Relaxed surfaces of OSr (P-3m1)

Miller indices refer to the conventional cell with roughly a = 3.6 Å, c = 21.1 Å. A slab's termination, or an adsorbate's site, needn't be the most stable one. Unless it was free, the lattice is the bulk crystal's, which may come from another functional.

A (01-12) slab (21 O and 21 Sr atoms), relaxed in RPBE with the first 26 atoms held:
42
Lattice="3.6891 0 0 0 22.4567 0 0 0 27.3713" pbc="T T F"
Sr 0 14.5 10.763
Sr 1.845 1.764 11.21
O 1.845 16.313 11.335
O 0 3.528 11.797
Sr 0 18.074 11.924
O 0 10.073 12.077
O 1.845 13.292 12.232
Sr 1.845 5.292 12.385
O 1.845 19.838 12.511
O 0 7.053 12.973
Sr 0 21.602 13.098
Sr 1.845 8.866 13.546
O 1.845 0.909 13.686
Sr 0 12.137 13.686
Sr 1.845 15.409 13.826
Sr 0 2.673 14.273
O 0 17.222 14.398
O 1.845 4.437 14.86
Sr 1.845 18.983 14.987
O 1.845 10.982 15.139
O 0 14.201 15.295
Sr 0 6.201 15.448
O 0 20.747 15.574
O 1.845 7.962 16.036
Sr 1.845 0.054 16.161
Sr 0 9.775 16.608
Sr 1.845 13.62 7.967
O 0 15.362 8.335
Sr 1.845 17.202 8.919
O 0 12.443 9.165
O 0 18.886 9.485
Sr 1.845 20.693 10.074
Sr 1.845 11.121 10.734
O 0 22.409 10.675
Sr 1.845 13.154 16.637
O 0 1.866 16.696
Sr 1.845 3.582 17.297
O 0 5.388 17.886
O 0 11.832 18.206
Sr 1.845 7.073 18.453
O 0 8.913 19.036
Sr 1.845 10.655 19.405

A (01-12) slab (21 O and 21 Sr atoms), relaxed in RPBE with the first 33 atoms held:
42
Lattice="3.6891 0 0 0 22.4567 0 0 0 27.3713" pbc="T T F"
Sr 1.845 13.62 6.717
O 0 15.362 7.085
Sr 1.845 17.202 7.669
O 0 12.443 7.915
O 0 18.886 8.235
Sr 1.845 20.693 8.824
O 0 22.409 9.425
Sr 1.845 11.121 9.484
Sr 0 14.5 9.513
Sr 1.845 1.764 9.96
O 1.845 16.313 10.085
O 0 3.528 10.547
Sr 0 18.074 10.674
O 0 10.073 10.827
O 1.845 13.292 10.982
Sr 1.845 5.292 11.135
O 1.845 19.838 11.261
O 0 7.053 11.723
Sr 0 21.602 11.848
Sr 1.845 8.866 12.296
O 1.845 0.909 12.436
Sr 0 12.137 12.436
Sr 1.845 15.409 12.576
Sr 0 2.673 13.023
O 0 17.222 13.148
O 1.845 4.437 13.61
Sr 1.845 18.983 13.737
O 1.845 10.982 13.889
O 0 14.201 14.045
Sr 0 6.201 14.198
O 0 20.747 14.324
O 1.845 7.962 14.786
Sr 1.845 0.054 14.911
Sr 0 9.772 15.228
O 0 1.866 15.443
Sr 1.845 13.163 15.397
Sr 1.845 3.587 16.048
O 0 5.388 16.622
O 0 11.83 16.894
Sr 1.845 7.091 17.187
O 0 8.908 17.727
Sr 1.845 10.633 18.076

A (01-12) slab with C added as an adsorbate (1 C, 42 O and 42 Sr atoms, net moment 3.7 μB), relaxed in RPBE with the first 66 atoms held:
85
Lattice="7.3782 0 0 0 22.4567 0 0 0 27.3713" pbc="T T F"
Sr 1.845 13.62 6.717
Sr 5.534 13.62 6.717
O 0 15.362 7.085
O 3.689 15.362 7.085
Sr 1.845 17.202 7.669
Sr 5.534 17.202 7.669
O 0 12.443 7.915
O 3.689 12.443 7.915
O 0 18.886 8.235
O 3.689 18.886 8.235
Sr 1.845 20.693 8.824
Sr 5.534 20.693 8.824
O 0 22.409 9.425
O 3.689 22.409 9.425
Sr 1.845 11.121 9.484
Sr 5.534 11.121 9.484
Sr 0 14.5 9.513
Sr 3.689 14.5 9.513
Sr 1.845 1.764 9.96
Sr 5.534 1.764 9.96
O 1.845 16.313 10.085
O 5.534 16.313 10.085
O 0 3.528 10.547
O 3.689 3.528 10.547
Sr 0 18.074 10.674
Sr 3.689 18.074 10.674
O 0 10.073 10.827
O 3.689 10.073 10.827
O 1.845 13.292 10.982
O 5.534 13.292 10.982
Sr 1.845 5.292 11.135
Sr 5.534 5.292 11.135
O 1.845 19.838 11.261
O 5.534 19.838 11.261
O 0 7.053 11.723
O 3.689 7.053 11.723
Sr 0 21.602 11.848
Sr 3.689 21.602 11.848
Sr 1.845 8.866 12.296
Sr 5.534 8.866 12.296
O 1.845 0.909 12.436
O 5.534 0.909 12.436
Sr 0 12.137 12.436
Sr 3.689 12.137 12.436
Sr 1.845 15.409 12.576
Sr 5.534 15.409 12.576
Sr 0 2.673 13.023
Sr 3.689 2.673 13.023
O 0 17.222 13.148
O 3.689 17.222 13.148
O 1.845 4.437 13.61
O 5.534 4.437 13.61
Sr 1.845 18.983 13.737
Sr 5.534 18.983 13.737
O 1.845 10.982 13.889
O 5.534 10.982 13.889
O 0 14.201 14.045
O 3.689 14.201 14.045
Sr 0 6.201 14.198
Sr 3.689 6.201 14.198
O 0 20.747 14.324
O 3.689 20.747 14.324
O 1.845 7.962 14.786
O 5.534 7.962 14.786
Sr 1.845 0.054 14.911
Sr 5.534 0.054 14.911
Sr -0.001 9.772 15.317
Sr 3.689 9.755 15.263
O 0 1.833 15.411
O 3.689 1.833 15.411
Sr 1.844 13.063 15.481
Sr 5.536 13.064 15.48
Sr 1.845 3.599 16.062
Sr 5.533 3.599 16.063
O 0 5.347 16.576
O 3.689 5.343 16.58
O 3.69 11.803 16.769
O 0.002 11.841 16.854
Sr 1.844 7.122 17.206
Sr 5.536 7.123 17.206
O 3.69 8.854 17.633
O 0.002 8.867 17.718
Sr 1.916 10.639 18.236
Sr 5.449 10.641 18.241
C 3.683 11.271 20.352

A (01-12) slab with C added as an adsorbate (1 C, 42 O and 42 Sr atoms, net moment 1.5 μB), relaxed in RPBE with the first 66 atoms held:
85
Lattice="7.3782 0 0 0 22.4567 0 0 0 27.3713" pbc="T T F"
Sr 1.845 13.62 6.717
Sr 5.534 13.62 6.717
O 0 15.362 7.085
O 3.689 15.362 7.085
Sr 1.845 17.202 7.669
Sr 5.534 17.202 7.669
O 0 12.443 7.915
O 3.689 12.443 7.915
O 0 18.886 8.235
O 3.689 18.886 8.235
Sr 1.845 20.693 8.824
Sr 5.534 20.693 8.824
O 0 22.409 9.425
O 3.689 22.409 9.425
Sr 1.845 11.121 9.484
Sr 5.534 11.121 9.484
Sr 0 14.5 9.513
Sr 3.689 14.5 9.513
Sr 1.845 1.764 9.96
Sr 5.534 1.764 9.96
O 1.845 16.313 10.085
O 5.534 16.313 10.085
O 0 3.528 10.547
O 3.689 3.528 10.547
Sr 0 18.074 10.674
Sr 3.689 18.074 10.674
O 0 10.073 10.827
O 3.689 10.073 10.827
O 1.845 13.292 10.982
O 5.534 13.292 10.982
Sr 1.845 5.292 11.135
Sr 5.534 5.292 11.135
O 1.845 19.838 11.261
O 5.534 19.838 11.261
O 0 7.053 11.723
O 3.689 7.053 11.723
Sr 0 21.602 11.848
Sr 3.689 21.602 11.848
Sr 1.845 8.866 12.296
Sr 5.534 8.866 12.296
O 1.845 0.909 12.436
O 5.534 0.909 12.436
Sr 0 12.137 12.436
Sr 3.689 12.137 12.436
Sr 1.845 15.409 12.576
Sr 5.534 15.409 12.576
Sr 0 2.673 13.023
Sr 3.689 2.673 13.023
O 0 17.222 13.148
O 3.689 17.222 13.148
O 1.845 4.437 13.61
O 5.534 4.437 13.61
Sr 1.845 18.983 13.737
Sr 5.534 18.983 13.737
O 1.845 10.982 13.889
O 5.534 10.982 13.889
O 0 14.201 14.045
O 3.689 14.201 14.045
Sr 0 6.201 14.198
Sr 3.689 6.201 14.198
O 0 20.747 14.324
O 3.689 20.747 14.324
O 1.845 7.962 14.786
O 5.534 7.962 14.786
Sr 1.845 0.054 14.911
Sr 5.534 0.054 14.911
C 3.69 17.07 14.463
Sr 0 9.766 15.238
Sr 3.69 9.769 15.238
O 0 1.835 15.426
O 3.689 1.835 15.426
Sr 1.835 13.131 15.441
Sr 5.544 13.131 15.441
Sr 1.844 3.595 16.053
Sr 5.534 3.595 16.053
O 0 5.365 16.612
O 3.689 5.365 16.611
O 0.001 11.833 16.86
O 3.689 11.832 16.868
Sr 1.844 7.101 17.189
Sr 5.534 7.101 17.189
O -0.001 8.907 17.706
O 3.69 8.906 17.705
Sr 1.846 10.63 18.109
Sr 5.533 10.63 18.11

A (01-12) slab with C added as an adsorbate (1 C, 42 O and 42 Sr atoms, net moment 1.9 μB), relaxed in RPBE with the first 66 atoms held:
85
Lattice="7.3782 0 0 0 22.4567 0 0 0 27.3713" pbc="T T F"
Sr 1.845 13.62 6.717
Sr 5.534 13.62 6.717
O 0 15.362 7.085
O 3.689 15.362 7.085
Sr 1.845 17.202 7.669
Sr 5.534 17.202 7.669
O 0 12.443 7.915
O 3.689 12.443 7.915
O 0 18.886 8.235
O 3.689 18.886 8.235
Sr 1.845 20.693 8.824
Sr 5.534 20.693 8.824
O 0 22.409 9.425
O 3.689 22.409 9.425
Sr 1.845 11.121 9.484
Sr 5.534 11.121 9.484
Sr 0 14.5 9.513
Sr 3.689 14.5 9.513
Sr 1.845 1.764 9.96
Sr 5.534 1.764 9.96
O 1.845 16.313 10.085
O 5.534 16.313 10.085
O 0 3.528 10.547
O 3.689 3.528 10.547
Sr 0 18.074 10.674
Sr 3.689 18.074 10.674
O 0 10.073 10.827
O 3.689 10.073 10.827
O 1.845 13.292 10.982
O 5.534 13.292 10.982
Sr 1.845 5.292 11.135
Sr 5.534 5.292 11.135
O 1.845 19.838 11.261
O 5.534 19.838 11.261
O 0 7.053 11.723
O 3.689 7.053 11.723
Sr 0 21.602 11.848
Sr 3.689 21.602 11.848
Sr 1.845 8.866 12.296
Sr 5.534 8.866 12.296
O 1.845 0.909 12.436
O 5.534 0.909 12.436
Sr 0 12.137 12.436
Sr 3.689 12.137 12.436
Sr 1.845 15.409 12.576
Sr 5.534 15.409 12.576
Sr 0 2.673 13.023
Sr 3.689 2.673 13.023
O 0 17.222 13.148
O 3.689 17.222 13.148
O 1.845 4.437 13.61
O 5.534 4.437 13.61
Sr 1.845 18.983 13.737
Sr 5.534 18.983 13.737
O 1.845 10.982 13.889
O 5.534 10.982 13.889
O 0 14.201 14.045
O 3.689 14.201 14.045
Sr 0 6.201 14.198
Sr 3.689 6.201 14.198
O 0 20.747 14.324
O 3.689 20.747 14.324
O 1.845 7.962 14.786
O 5.534 7.962 14.786
Sr 1.845 0.054 14.911
Sr 5.534 0.054 14.911
Sr 3.69 9.702 15.195
Sr 0.001 9.813 15.224
O 0 1.875 15.446
O 3.689 1.876 15.445
Sr 1.797 13.244 15.402
Sr 5.58 13.244 15.402
Sr 1.844 3.582 16.049
Sr 5.534 3.582 16.048
O 0 5.404 16.619
O 3.689 5.406 16.635
O 3.688 11.841 16.743
O 0.001 11.735 16.847
Sr 1.837 7.08 17.188
Sr 5.541 7.08 17.188
O 3.691 9.008 17.654
C 3.691 12.619 17.825
O 0.001 8.863 17.881
Sr 1.774 10.574 18.203
Sr 5.608 10.573 18.204

A (01-15) slab (42 O and 42 Sr atoms), relaxed in RPBE:
84
Lattice="7.3782 0 0 -1.8446 26.8077 0 0 0 23.0971" pbc="T T F"
Sr -0.008 8.896 7.96
O 0.023 11.066 8.751
Sr 1.845 1.737 8.936
Sr 5.531 1.721 8.937
O 0.004 3.719 8.906
O 3.67 3.718 8.915
O 3.677 11.57 8.893
Sr 0.002 21.151 8.947
Sr 3.692 21.159 8.948
Sr 0 24.867 8.949
Sr 3.689 24.865 8.95
Sr 5.537 5.332 8.956
Sr 1.827 5.365 8.985
O 1.843 23.079 9.007
O 5.535 23.08 9.006
O 1.845 26.776 8.968
O 5.529 26.776 8.968
Sr 0.012 17.366 9.105
Sr 3.686 17.401 9.115
O 1.853 19.42 9.059
O 5.529 19.426 9.072
O 5.55 15.749 9.224
O 5.742 7.753 9.296
Sr 0.043 13.575 9.336
O 1.832 15.718 9.334
O 1.645 7.83 9.364
Sr 3.719 13.786 9.363
Sr 1.97 10.628 10.153
Sr 5.455 10.714 10.193
O 5.647 13.171 11.032
O 1.798 13.186 11.15
Sr 3.71 7.476 11.152
Sr -0.034 7.45 11.27
O 1.85 5.425 11.418
O 5.519 5.424 11.407
O 1.841 1.775 11.474
O 5.533 1.777 11.472
Sr 1.847 19.361 11.544
Sr 5.54 19.366 11.542
Sr 1.846 23.055 11.548
Sr 5.534 23.055 11.548
O 0 24.905 11.549
O 3.689 24.903 11.548
Sr 1.843 26.753 11.549
Sr 5.533 26.753 11.549
Sr -0.006 3.634 11.556
Sr 3.687 3.639 11.554
O 0.001 21.224 11.625
O 3.693 21.225 11.624
O 0.015 17.577 11.69
O 3.684 17.575 11.68
Sr 5.567 15.55 11.827
O 3.735 9.814 11.948
Sr 1.824 15.524 11.945
O -0.114 9.829 12.065
Sr 0.078 12.287 12.904
Sr 3.564 12.373 12.944
Sr 1.815 9.214 13.734
O 3.889 15.171 13.733
O 3.701 7.282 13.763
Sr 5.491 9.426 13.761
O -0.208 15.247 13.801
O -0.016 7.251 13.873
O 0.005 3.574 14.025
O 3.681 3.58 14.038
Sr 1.847 5.599 13.982
Sr 5.522 5.635 13.992
Sr 1.842 1.841 14.149
Sr 5.532 1.849 14.15
Sr 3.707 17.635 14.112
Sr -0.003 17.668 14.141
O 1.844 23.032 14.129
O 5.538 23.032 14.129
Sr 0 24.943 14.148
Sr 3.689 24.941 14.148
O 1.846 26.729 14.09
O 5.532 26.728 14.092
O 1.857 11.43 14.204
O 1.863 19.282 14.182
O 5.529 19.281 14.192
Sr 0.003 21.28 14.16
Sr 3.689 21.263 14.161
O 5.511 11.934 14.347
Sr 5.542 14.105 15.137

A (01-15) slab with C added as an adsorbate (1 C, 42 O and 42 Sr atoms, net moment 2 μB), relaxed in RPBE with the first 53 atoms held:
85
Lattice="7.3782 0 0 -1.8446 26.8077 0 0 0 23.0971" pbc="T T F"
Sr -0.008 8.896 6.71
O 0.023 11.066 7.501
O 3.677 11.57 7.643
Sr 1.845 1.737 7.686
Sr 5.531 1.721 7.687
O 0.004 3.719 7.656
O 3.67 3.718 7.665
Sr 5.537 5.332 7.706
Sr 1.827 5.365 7.735
Sr 0.002 21.151 7.697
Sr 3.692 21.159 7.698
Sr 0 24.867 7.699
Sr 3.689 24.865 7.7
O 1.845 26.776 7.718
O 5.529 26.776 7.718
O 1.853 19.42 7.809
O 5.529 19.426 7.822
O 1.843 23.079 7.757
O 5.535 23.08 7.756
Sr 0.012 17.366 7.855
Sr 3.686 17.401 7.865
O 5.742 7.753 8.046
O 5.55 15.749 7.974
O 1.645 7.83 8.114
Sr 0.043 13.575 8.086
Sr 3.719 13.786 8.113
O 1.832 15.718 8.084
Sr 1.97 10.628 8.903
Sr 5.455 10.714 8.943
O 5.647 13.171 9.782
Sr 3.71 7.476 9.902
O 1.798 13.186 9.9
Sr -0.034 7.45 10.02
O 1.841 1.775 10.224
O 5.533 1.777 10.222
O 1.85 5.425 10.168
O 5.519 5.424 10.157
Sr -0.006 3.634 10.306
Sr 3.687 3.639 10.304
Sr 1.847 19.361 10.294
Sr 5.54 19.366 10.292
Sr 1.846 23.055 10.298
Sr 5.534 23.055 10.298
O 0 24.905 10.299
O 3.689 24.903 10.298
Sr 1.843 26.753 10.299
Sr 5.533 26.753 10.299
O 0.015 17.577 10.44
O 3.684 17.575 10.43
O 0.001 21.224 10.375
O 3.693 21.225 10.374
Sr 5.567 15.55 10.577
Sr 1.824 15.524 10.695
O 3.734 9.816 10.697
O -0.113 9.829 10.814
Sr 0.075 12.288 11.653
Sr 3.567 12.363 11.684
O 3.702 7.284 12.509
Sr 1.816 9.218 12.484
Sr 5.494 9.418 12.512
O 3.9 15.162 12.49
O -0.018 7.254 12.621
O -0.242 15.234 12.561
Sr 1.847 5.605 12.732
Sr 5.522 5.637 12.743
O 0.004 3.579 12.774
O 3.681 3.584 12.787
O 1.859 19.377 12.8
O 1.845 26.738 12.839
O 5.532 26.736 12.839
Sr 1.842 1.854 12.901
Sr 5.532 1.861 12.902
O 1.856 11.436 12.949
Sr 3.759 17.562 12.916
O 5.524 19.249 12.898
O 1.846 23.047 12.871
O 5.54 23.044 12.902
Sr 0.006 24.97 12.899
Sr 3.683 24.969 12.899
Sr -0.062 17.6 12.953
Sr -0.032 21.345 12.982
Sr 3.743 21.333 12.984
O 5.508 11.916 13.096
Sr 5.529 14.067 13.913
C 1.86 19.246 14.152

A (01-15) slab with C added as an adsorbate (1 C, 42 O and 42 Sr atoms, net moment 0.7 μB), relaxed in RPBE with the first 53 atoms held:
85
Lattice="7.3782 0 0 -1.8446 26.8077 0 0 0 23.0971" pbc="T T F"
Sr -0.008 8.896 6.71
O 0.023 11.066 7.501
O 3.677 11.57 7.643
Sr 1.845 1.737 7.686
Sr 5.531 1.721 7.687
O 0.004 3.719 7.656
O 3.67 3.718 7.665
Sr 5.537 5.332 7.706
Sr 1.827 5.365 7.735
Sr 0.002 21.151 7.697
Sr 3.692 21.159 7.698
Sr 0 24.867 7.699
Sr 3.689 24.865 7.7
O 1.845 26.776 7.718
O 5.529 26.776 7.718
O 1.853 19.42 7.809
O 5.529 19.426 7.822
O 1.843 23.079 7.757
O 5.535 23.08 7.756
Sr 0.012 17.366 7.855
Sr 3.686 17.401 7.865
O 5.742 7.753 8.046
O 5.55 15.749 7.974
O 1.645 7.83 8.114
Sr 0.043 13.575 8.086
Sr 3.719 13.786 8.113
O 1.832 15.718 8.084
Sr 1.97 10.628 8.903
Sr 5.455 10.714 8.943
O 5.647 13.171 9.782
Sr 3.71 7.476 9.902
O 1.798 13.186 9.9
Sr -0.034 7.45 10.02
O 1.841 1.775 10.224
O 5.533 1.777 10.222
O 1.85 5.425 10.168
O 5.519 5.424 10.157
Sr -0.006 3.634 10.306
Sr 3.687 3.639 10.304
Sr 1.847 19.361 10.294
Sr 5.54 19.366 10.292
Sr 1.846 23.055 10.298
Sr 5.534 23.055 10.298
O 0 24.905 10.299
O 3.689 24.903 10.298
Sr 1.843 26.753 10.299
Sr 5.533 26.753 10.299
O 0.015 17.577 10.44
O 3.684 17.575 10.43
O 0.001 21.224 10.375
O 3.693 21.225 10.374
Sr 5.567 15.55 10.577
Sr 1.824 15.524 10.695
O 3.747 9.916 10.75
O 0.111 10.087 11.123
Sr 3.674 12.542 11.39
Sr -0.021 12.519 11.568
O 3.815 14.9 12.207
O -0.284 14.877 12.416
O 3.739 7.31 12.466
O 0.042 7.31 12.623
Sr 5.648 9.104 12.607
Sr 2.074 9.187 12.594
Sr 1.852 5.54 12.73
Sr 5.533 5.505 12.746
O 0.004 3.65 12.781
O 3.702 3.649 12.795
O -1.843 26.786 12.845
O 1.846 26.786 12.844
Sr 1.845 1.819 12.902
Sr 5.534 1.81 12.904
O 1.826 19.311 12.925
O 5.531 19.367 12.869
Sr 0 21.298 12.914
Sr 3.697 21.313 12.917
O 1.847 23.082 12.872
O 5.532 23.084 12.874
Sr 0 24.942 12.9
Sr 3.689 24.942 12.9
Sr -0.043 17.723 13.001
Sr 3.698 17.759 12.952
O 5.149 11.857 13.457
O 2.94 11.503 13.638
C 4.136 11.008 13.776
Sr 5.319 14.445 13.989
